Relaxed structures from a DFT study of interstitial H near the interface of HfO2 on Si(001)

They can include metastable forms and reference structures, such as a clean host or a free molecule. Learned potentials proposed many of the starting structures, and made any amorphous part.

A periodic cell (H9Hf78O180Si208, charge -1), relaxed in HSE06:
475
Lattice="10.8885 10.8885 0 -10.8885 10.8885 0 -0.3885 -0.5417 31.6355" pbc="T T T"
O 1.334 9.352 0.178
O 1.339 20.244 0.179
O 1.187 4.135 0.296
O 1.19 15.027 0.291
Si -3.253 8.386 0.391
Si 7.638 8.387 0.396
Si 0.166 10.482 0.406
Si -5.524 10.71 0.439
Si 5.367 10.714 0.444
Si 0.168 21.372 0.409
Si 2.407 3.072 0.558
Si 2.406 13.959 0.552
Si -0.015 5.185 0.664
Si 2.393 8.224 0.711
Si -5.053 15.855 0.739
Si 5.837 15.857 0.734
Si -0.015 16.072 0.66
Si 2.397 19.113 0.706
Si -3.445 14.067 0.764
Si 7.446 14.069 0.765
Si 1.238 1.313 1.691
Si -1.563 9.479 1.692
Si 9.33 9.483 1.697
Si 1.238 12.201 1.685
Si -1.579 4.029 1.941
Si 3.975 4.101 1.938
Si -4.189 6.794 1.901
Si 6.699 6.795 1.901
Si -6.957 9.505 1.892
Si 3.931 9.506 1.891
Si -4.354 12.218 1.854
Si 6.538 12.223 1.861
Si -1.58 14.917 1.935
Si 3.976 14.993 1.928
Si 1.141 6.744 1.98
Si 1.146 17.633 1.97
Si -2.871 10.866 3.119
Si 8.019 10.866 3.126
Si -0.153 2.606 3.161
Si -5.602 8.123 3.237
Si 5.284 8.122 3.237
Si -0.267 8.155 3.201
Si -8.337 10.905 3.191
Si 2.547 10.905 3.186
Si -0.158 13.49 3.152
Si -0.255 19.039 3.2
Si 2.598 5.448 3.286
Si -2.837 5.472 3.305
Si -5.668 13.54 3.288
Si 5.216 13.552 3.287
Si 2.59 16.328 3.277
Si -2.84 16.355 3.301
Si 1.202 4.019 4.54
Si -4.219 9.512 4.532
Si 1.154 9.514 4.515
Si 6.669 9.512 4.535
Si -1.531 12.189 4.546
Si 9.361 12.191 4.55
Si 1.195 14.901 4.533
Si 1.155 20.41 4.523
Si 3.92 6.811 4.64
Si -7.014 12.208 4.637
Si 3.875 12.211 4.626
Si -4.27 14.949 4.573
Si 6.631 14.949 4.577
Si -1.5 17.692 4.649
Si 3.914 17.692 4.629
Si -1.501 6.804 4.661
Si -0.121 5.404 5.939
Si 2.522 8.178 5.924
Si 8.011 8.172 5.945
Si -5.595 10.844 5.922
Si -0.186 10.845 5.922
Si 10.702 10.85 5.935
Si 5.298 10.866 5.914
Si -2.886 13.576 5.9
Si 8.008 13.576 5.914
Si -0.13 16.283 5.928
Si 2.517 19.055 5.923
Si 2.533 2.7 5.969
Si 5.277 5.422 5.963
Si -2.9 8.167 5.952
Si 2.523 13.581 5.958
Si 5.271 16.299 5.956
Si 3.889 9.553 7.243
Si 1.163 1.333 7.29
Si -1.513 4.048 7.265
Si 3.909 4.065 7.318
Si -4.254 6.79 7.29
Si 1.219 6.777 7.309
Si 6.69 6.768 7.262
Si -6.979 9.498 7.272
Si -1.533 9.502 7.316
Si 9.348 9.514 7.323
Si -4.245 12.218 7.285
Si 1.157 12.217 7.289
Si 6.652 12.213 7.292
Si -1.518 14.929 7.263
Si 3.902 14.938 7.314
Si 1.2 17.658 7.304
H 4.068 6.922 7.48
Si 5.044 7.92 8.442
Si -2.873 5.421 8.611
Si -5.636 8.13 8.642
Si -8.34 10.861 8.618
Si 2.549 10.88 8.619
Si -0.18 13.583 8.643
Si -2.854 16.307 8.613
Si -0.19 2.686 8.654
Si 2.567 5.426 8.691
Si -0.175 8.122 8.657
Si 7.949 10.823 8.697
Si -2.899 10.861 8.671
Si -5.615 13.571 8.653
Si 5.276 13.565 8.654
Si 2.555 16.304 8.684
Si -0.184 19.012 8.658
Si 6.493 9.388 9.909
Si -1.55 1.329 9.997
Si 1.174 4.036 10.014
Si -4.232 4.074 9.966
Si -6.957 6.772 10.033
Si -1.532 6.75 10.015
Si -9.682 9.496 9.979
Si -4.289 9.488 10.011
Si 1.218 9.494 9.979
Si -7.004 12.207 10
Si -1.529 12.236 10.011
Si 3.893 12.202 10.01
Si 1.176 14.928 10.027
Si -4.235 14.972 9.966
Si -1.54 17.645 10.024
Si 3.905 6.743 10.1
Si -0.147 -0.018 11.327
Si -2.879 2.736 11.337
Si -2.944 8.083 11.347
Si 7.906 8.104 11.313
Si 5.245 10.814 11.339
Si -0.131 10.871 11.327
Si -2.878 13.639 11.337
Si 2.53 2.668 11.38
Si -5.586 5.389 11.369
Si -0.17 5.396 11.394
Si 5.305 5.38 11.397
Si -8.332 8.148 11.359
Si 2.551 8.151 11.386
Si -5.666 10.848 11.371
Si 2.543 13.559 11.383
Si -0.169 16.297 11.397
Si -1.537 9.486 12.573
Si 9.332 9.473 12.556
Si -4.311 12.311 12.613
Si 6.565 12.295 12.599
Si 3.93 4.008 12.715
Si 1.227 6.761 12.72
Si 3.933 14.912 12.71
Si 1.239 17.651 12.715
Si 1.185 1.312 12.775
Si -1.531 4.051 12.778
Si -4.265 6.724 12.79
Si 6.633 6.731 12.789
Si -7.011 9.481 12.778
Si 3.885 9.492 12.777
Si 1.192 12.206 12.779
Si -1.527 14.945 12.782
Si -2.905 10.925 13.792
Si 7.979 10.921 13.784
Si -0.211 8.139 13.949
Si -0.21 19.032 13.934
Si 2.639 5.397 14.079
Si -5.671 8.078 14.126
Si 5.217 8.078 14.121
Si -5.626 13.569 14.123
Si 5.268 13.571 14.112
Si 2.643 16.292 14.082
Si -0.133 2.716 14.152
Si -2.897 5.364 14.191
Si -8.355 10.852 14.179
Si 2.541 10.855 14.181
Si -0.13 13.608 14.153
Si -2.894 16.259 14.191
Si -4.216 9.59 15.137
Si 6.671 9.589 15.135
Si -1.655 1.309 15.275
Si -1.65 12.202 15.282
Si -1.432 6.762 15.398
Si -9.78 9.411 15.406
Si 1.113 9.413 15.409
Si -1.422 17.654 15.393
Si 1.3 4.084 15.5
Si -6.933 12.182 15.549
Si 3.958 12.191 15.546
Si 1.303 14.977 15.501
Si -4.304 4.018 15.58
Si -6.967 6.713 15.615
Si 3.919 6.711 15.609
Si -4.301 14.909 15.58
Si -2.782 8.345 16.421
Si 8.109 8.345 16.417
Si -0.568 10.593 16.546
Si 10.318 10.595 16.544
Si 1.98 7.607 16.627
Si 1.982 18.5 16.629
Si 0.327 5.859 16.699
Si -5.342 10.87 16.736
Si 5.548 10.872 16.733
Si 0.33 16.751 16.7
Si -3.215 13.176 16.753
Si 7.675 13.174 16.75
Si 2.907 2.959 16.874
Si 2.91 13.85 16.875
Si 5.137 5.196 17.087
Si 5.139 16.085 17.091
O -1.719 9.486 17.192
O 9.17 9.487 17.192
O -3.91 7.661 17.327
O 6.986 7.657 17.326
O -4.259 11.995 17.298
O 6.632 11.995 17.299
O 4.027 4.011 17.55
O 4.027 14.903 17.556
H -2.515 2.826 17.941
H -2.518 13.714 17.946
O -0.3 0.413 18.01
H 2.182 8.034 18.03
O -5.886 9.901 17.962
O 5.002 9.903 17.959
O -0.299 11.3 18.011
H 2.186 18.933 18.029
O -0.033 5.416 18.21
O -0.032 16.306 18.21
O 2.344 2.317 18.267
O 2.344 13.207 18.266
O -5.16 5.753 18.517
O 5.725 5.753 18.513
Hf -4.914 8.001 19.027
Hf 5.975 7.999 19.022
Hf -1.664 10.229 19.299
Hf 9.224 10.229 19.297
Hf 0.994 1.397 19.446
O -3.171 8.976 19.412
O 7.716 8.977 19.41
Hf 0.995 12.285 19.446
O -9.212 10.302 19.538
O 1.677 10.302 19.538
O -6.98 7.9 19.576
O 3.91 7.9 19.575
Hf -7.207 10.007 19.706
Hf 3.683 10.007 19.704
O -0.315 2.838 19.78
O -0.315 13.726 19.78
O -2.308 6.146 19.86
O -2.807 11.779 19.888
O 8.082 11.779 19.889
O -6.56 11.957 19.946
O 4.328 11.959 19.945
O -2.308 17.034 19.86
Hf -0.773 4.856 19.958
Hf -0.773 15.745 19.957
O -4.921 13.902 20.052
O 5.968 13.902 20.053
Hf -6.952 14.064 20.211
Hf 3.937 14.065 20.211
O -0.781 8.753 20.308
O -0.783 19.642 20.308
Hf -4.059 15.845 20.449
O 2.484 4.572 20.488
Hf -4.059 4.957 20.45
O 2.484 15.461 20.488
O -2.383 3.774 20.645
O -5.399 9.736 20.623
O 5.489 9.738 20.623
O -2.383 14.663 20.645
O -4.371 7.121 20.732
O 6.517 7.12 20.728
O -0.401 0.381 20.768
O -0.4 11.27 20.768
Hf -4.644 11.791 20.781
Hf 6.244 11.792 20.781
O 2.087 1.985 21.054
O 4.815 5.065 21.054
Hf 3.341 6.626 21.136
O 2.086 12.874 21.054
O 4.815 15.954 21.055
Hf 3.339 17.515 21.137
Hf -2.511 7.849 21.169
Hf -2.513 18.738 21.167
Hf -1.676 2.01 21.373
Hf -1.676 12.899 21.372
O 0.342 5.282 21.54
Hf -10.034 9.587 21.472
Hf 0.856 9.586 21.472
O 0.341 16.17 21.54
O 1.519 7.653 21.577
O -7.944 10.079 21.629
O 2.945 10.08 21.629
O 1.518 18.541 21.576
O -3.269 9.894 21.893
O 7.619 9.894 21.893
O -3.568 12.822 22.193
O 7.32 12.823 22.194
O -6.856 13.785 22.241
O 4.032 13.786 22.241
Hf 1.662 3.819 22.282
O -6.465 7.678 22.325
O 4.425 7.678 22.325
Hf 1.662 14.707 22.282
O -1.747 6.364 22.426
O -1.748 17.254 22.425
O -3.987 4.947 22.498
O -3.987 15.837 22.497
O -0.222 2.827 22.553
O -5.648 11.37 22.646
O 5.24 11.371 22.646
O -0.222 13.715 22.553
Hf -7.696 11.764 22.737
Hf 3.192 11.764 22.737
Hf -5.188 9.121 22.757
Hf 5.7 9.123 22.757
O 3.038 5.451 22.933
O -0.695 8.747 22.855
O 3.037 16.34 22.932
O -0.695 19.637 22.855
Hf 0.162 6.775 22.999
Hf 0.161 17.664 22.999
O -3.472 7.967 23.243
O 7.416 7.967 23.241
Hf -5.874 15.432 23.223
Hf 5.013 15.433 23.222
O -9.804 10.658 23.256
O 1.085 10.657 23.256
O -1.649 11.654 23.398
O 9.24 11.654 23.397
O 2.038 2.267 23.672
Hf -2.267 9.761 23.715
Hf 8.621 9.761 23.714
O 2.037 13.156 23.672
Hf -3.045 6.014 24.023
Hf -3.046 16.903 24.023
Hf 0.212 1.489 24.085
O 0.871 5.056 24.062
Hf -4.113 12.384 24.102
Hf 0.212 12.377 24.085
Hf 6.775 12.384 24.102
O 0.87 15.945 24.061
O 1.64 7.741 24.346
O 1.639 18.63 24.345
O -4.211 10.363 24.424
O 6.678 10.363 24.423
O -4.929 14.134 24.402
O 5.955 14.133 24.403
O -5.144 5.997 24.519
O 5.745 5.997 24.52
O -7.575 10.644 24.489
O 3.314 10.643 24.489
O -0.947 6.658 24.843
O -5.908 8.595 24.759
O 4.981 8.594 24.761
O -0.948 17.547 24.843
Hf 2.619 6.008 24.951
Hf 2.617 16.897 24.95
O 3.672 4.263 25.088
O 3.671 15.153 25.087
O -2.333 4.425 25.227
O -2.333 15.314 25.227
Hf -9.222 9.592 25.261
Hf 1.667 9.592 25.262
O 0.256 2.868 25.542
O 0.256 13.756 25.541
O -5.751 12.225 25.611
O 5.138 12.224 25.612
O -2.028 9.617 25.706
O 8.861 9.617 25.705
Hf -0.362 4.813 25.774
O -3.224 7.052 25.843
O -10.148 11.304 25.788
O 0.741 11.303 25.788
O -2.899 12.409 25.769
O 7.99 12.409 25.768
Hf -0.363 15.701 25.774
O -3.224 17.941 25.843
Hf -6.098 10.276 25.898
Hf 4.79 10.275 25.899
Hf -5.198 7.261 26.105
Hf 5.691 7.26 26.107
Hf -6.491 13.899 26.396
Hf 4.4 13.9 26.393
O -7.217 6.84 26.488
O 3.671 6.84 26.49
O 1.424 5.674 26.551
Hf -1.462 7.78 26.571
O 1.424 16.564 26.551
Hf -1.462 18.669 26.57
O 0.353 8.73 26.721
O 0.352 19.62 26.721
O -7.828 9.504 26.781
O 3.061 9.503 26.782
Hf -3.066 3.288 26.869
O -4.927 4.176 26.907
Hf -3.067 14.176 26.869
O -4.929 15.064 26.909
O -4.657 9.191 27.054
O 6.232 9.191 27.055
O 2.533 2.7 27.345
Hf -2.857 10.752 27.32
Hf 8.031 10.753 27.32
O 2.534 13.588 27.342
Hf 0.503 1.833 27.359
O -1.087 3.397 27.364
Hf 0.503 12.722 27.358
O -1.088 14.285 27.363
O -0.977 6 27.516
O -0.977 16.889 27.515
O -1.047 0.503 27.862
O -1.047 11.392 27.861
O -6.37 11.197 27.951
O 4.519 11.197 27.952
O -3.759 12.582 28.038
O 7.13 12.583 28.038
O -4.76 6.728 28.12
Hf 2.362 6.667 28.126
O 6.128 6.728 28.123
Hf 2.364 17.557 28.126
O -1.964 8.911 28.212
O 8.924 8.911 28.212
O -9.437 11.113 28.548
O 1.452 11.113 28.549
O -3.044 4.323 28.746
O 3.699 5.278 28.678
Hf -0.053 9.731 28.693
O -3.044 15.212 28.746
O 3.701 16.167 28.677
Hf -0.054 20.62 28.694
Hf -7.755 9.934 28.804
Hf 3.135 9.934 28.805
O -6.134 13.828 28.776
O 4.756 13.83 28.775
Hf -5.015 4.88 28.894
Hf -5.017 15.768 28.897
Hf -0.768 4.634 29.029
O -9.237 8.465 28.985
O 1.653 8.464 28.985
Hf -0.767 15.523 29.027
O 0.556 2.982 29.086
O 0.558 13.872 29.084
Hf 2.529 3.616 29.166
O 1.23 5.366 29.186
O -6.518 8.43 29.234
O 4.376 8.435 29.241
Hf -4.535 8.475 29.188
Hf 6.358 8.477 29.19
O -3.939 10.431 29.187
O 6.952 10.433 29.186
Hf 2.531 14.505 29.163
O 1.232 16.256 29.185
Hf -5.229 12.045 29.284
Hf 5.66 12.045 29.284
O -3.407 7.366 30.499
O 7.484 7.37 30.503
O -0.654 10.245 30.521
O 10.237 10.245 30.523
O -6.441 10.853 30.652
O 4.455 10.86 30.656
O -5.504 4.849 30.809
O -8.11 13.326 30.759
O 2.78 13.325 30.755
O -5.506 15.732 30.811
O -1.094 5.11 30.921
H -3.631 13.188 30.916
H 7.265 13.19 30.919
O -1.094 16.001 30.918
H 2.654 7.009 31.188
H 2.662 17.905 31.181
O -4.808 9.013 31.587
O 6.088 9.021 31.594
